Relaxed structures from a DFT study of a single Cu adatom on Ru(0001) with Si in a quarter of its top layer

They can include metastable forms and reference structures, such as a clean host or a free molecule. Learned potentials proposed many of the starting structures, and made any amorphous part.

A clean slab (Ru60Si4, net moment 9 μB), relaxed in r2SCAN+rVV10 with the first 32 atoms held:
64
Lattice="10.7864 0 0 5.3932 9.3413 0 0 0 21.9" pbc="T T F"
Ru 1.348 2.334 2
Ru 4.044 2.334 2
Ru 6.741 2.334 2
Ru 9.438 2.334 2
Ru 2.696 4.67 2
Ru 5.393 4.67 2
Ru 8.089 4.67 2
Ru 10.786 4.67 2
Ru 4.044 7.005 2
Ru 6.741 7.005 2
Ru 9.438 7.005 2
Ru 12.134 7.005 2
Ru 5.393 9.34 2
Ru 8.089 9.34 2
Ru 10.786 9.34 2
Ru 13.482 9.34 2
Ru 2.696 1.556 4.127
Ru 5.393 1.556 4.127
Ru 8.089 1.556 4.127
Ru 10.786 1.556 4.127
Ru 4.044 3.891 4.127
Ru 6.741 3.891 4.127
Ru 9.438 3.891 4.127
Ru 12.134 3.891 4.127
Ru 5.393 6.226 4.127
Ru 8.089 6.226 4.127
Ru 10.786 6.226 4.127
Ru 13.482 6.226 4.127
Ru 6.741 8.562 4.127
Ru 9.438 8.562 4.127
Ru 12.134 8.562 4.127
Ru 14.831 8.562 4.127
Ru 2.696 0.007 6.241
Ru 8.089 0.007 6.241
Ru 1.355 2.33 6.241
Ru 4.037 2.33 6.241
Ru 6.748 2.33 6.241
Ru 9.43 2.33 6.241
Ru 2.696 4.67 6.244
Ru 5.393 4.678 6.241
Ru 8.089 4.67 6.244
Ru 10.786 4.678 6.241
Ru 4.051 7.001 6.241
Ru 6.734 7.001 6.241
Ru 9.445 7.001 6.241
Ru 12.127 7.001 6.241
Ru 5.393 9.34 6.244
Ru 10.786 9.34 6.244
Si 2.696 1.556 8.336
Ru 5.393 1.552 8.326
Si 8.089 1.556 8.336
Ru 10.786 1.552 8.326
Ru 4.041 3.893 8.326
Ru 6.744 3.893 8.326
Ru 9.434 3.893 8.326
Ru 12.137 3.893 8.326
Si 5.393 6.226 8.336
Ru 8.089 6.223 8.326
Si 10.786 6.226 8.336
Ru 13.482 6.223 8.326
Ru 6.738 8.564 8.326
Ru 9.441 8.564 8.326
Ru 12.131 8.564 8.326
Ru 14.834 8.564 8.326

A clean slab (Ru60Si4), relaxed in PBEsol with the first 32 atoms held:
64
Lattice="10.7644 0 0 5.3822 9.3222 0 0 0 21.8553" pbc="T T F"
Ru 1.345 2.329 1.996
Ru 4.036 2.329 1.996
Ru 6.727 2.329 1.996
Ru 9.418 2.329 1.996
Ru 2.691 4.66 1.996
Ru 5.382 4.66 1.996
Ru 8.073 4.66 1.996
Ru 10.764 4.66 1.996
Ru 4.036 6.991 1.996
Ru 6.727 6.991 1.996
Ru 9.418 6.991 1.996
Ru 12.109 6.991 1.996
Ru 5.382 9.321 1.996
Ru 8.073 9.321 1.996
Ru 10.764 9.321 1.996
Ru 13.455 9.321 1.996
Ru 2.691 1.553 4.118
Ru 5.382 1.553 4.118
Ru 8.073 1.553 4.118
Ru 10.764 1.553 4.118
Ru 4.036 3.883 4.118
Ru 6.727 3.883 4.118
Ru 9.418 3.883 4.118
Ru 12.109 3.883 4.118
Ru 5.382 6.214 4.118
Ru 8.073 6.214 4.118
Ru 10.764 6.214 4.118
Ru 13.455 6.214 4.118
Ru 6.727 8.544 4.118
Ru 9.418 8.544 4.118
Ru 12.109 8.544 4.118
Ru 14.801 8.544 4.118
Ru 2.691 0.008 6.231
Ru 8.073 0.008 6.231
Ru 1.353 2.325 6.231
Ru 4.028 2.325 6.231
Ru 6.735 2.325 6.231
Ru 9.41 2.325 6.231
Ru 2.691 4.66 6.234
Ru 5.382 4.669 6.231
Ru 8.073 4.66 6.234
Ru 10.764 4.669 6.231
Ru 4.044 6.986 6.231
Ru 6.719 6.986 6.231
Ru 9.426 6.986 6.231
Ru 12.101 6.986 6.231
Ru 5.382 9.321 6.234
Ru 10.764 9.321 6.234
Si 2.691 1.553 8.322
Ru 5.382 1.552 8.303
Si 8.073 1.553 8.322
Ru 10.764 1.552 8.303
Ru 4.036 3.883 8.303
Ru 6.727 3.883 8.303
Ru 9.418 3.883 8.303
Ru 12.11 3.883 8.303
Si 5.382 6.214 8.322
Ru 8.073 6.214 8.303
Si 10.764 6.214 8.322
Ru 13.455 6.214 8.303
Ru 6.727 8.544 8.303
Ru 9.418 8.544 8.303
Ru 12.109 8.544 8.303
Ru 14.801 8.544 8.303

A clean slab (Ru60Si4), relaxed in RPBE with the first 32 atoms held:
64
Lattice="10.9376 0 0 5.4688 9.4723 0 0 0 22.207" pbc="T T F"
Ru 1.367 2.367 2.028
Ru 4.101 2.367 2.028
Ru 6.835 2.367 2.028
Ru 9.57 2.367 2.028
Ru 2.734 4.735 2.028
Ru 5.468 4.735 2.028
Ru 8.203 4.735 2.028
Ru 10.937 4.735 2.028
Ru 4.101 7.103 2.028
Ru 6.835 7.103 2.028
Ru 9.57 7.103 2.028
Ru 12.304 7.103 2.028
Ru 5.468 9.471 2.028
Ru 8.203 9.471 2.028
Ru 10.937 9.471 2.028
Ru 13.671 9.471 2.028
Ru 2.734 1.578 4.184
Ru 5.468 1.578 4.184
Ru 8.203 1.578 4.184
Ru 10.937 1.578 4.184
Ru 4.101 3.946 4.184
Ru 6.835 3.946 4.184
Ru 9.57 3.946 4.184
Ru 12.304 3.946 4.184
Ru 5.468 6.314 4.184
Ru 8.203 6.314 4.184
Ru 10.937 6.314 4.184
Ru 13.671 6.314 4.184
Ru 6.835 8.682 4.184
Ru 9.57 8.682 4.184
Ru 12.304 8.682 4.184
Ru 15.039 8.682 4.184
Ru 2.734 0.009 6.33
Ru 8.203 0.009 6.33
Ru 1.375 2.362 6.33
Ru 4.092 2.362 6.33
Ru 6.844 2.362 6.33
Ru 9.561 2.362 6.33
Ru 2.734 4.735 6.333
Ru 5.468 4.745 6.33
Ru 8.203 4.735 6.333
Ru 10.937 4.745 6.33
Ru 4.11 7.098 6.33
Ru 6.827 7.098 6.33
Ru 9.578 7.098 6.33
Ru 12.296 7.098 6.33
Ru 5.468 9.471 6.333
Ru 10.937 9.471 6.333
Si 2.734 1.578 8.437
Ru 5.468 1.578 8.431
Si 8.203 1.578 8.437
Ru 10.937 1.578 8.431
Ru 4.102 3.945 8.431
Ru 6.835 3.945 8.431
Ru 9.57 3.945 8.431
Ru 12.304 3.945 8.431
Si 5.468 6.314 8.437
Ru 8.203 6.314 8.431
Si 10.937 6.314 8.437
Ru 13.671 6.314 8.431
Ru 6.836 8.681 8.431
Ru 9.569 8.681 8.431
Ru 12.305 8.681 8.431
Ru 15.038 8.681 8.431
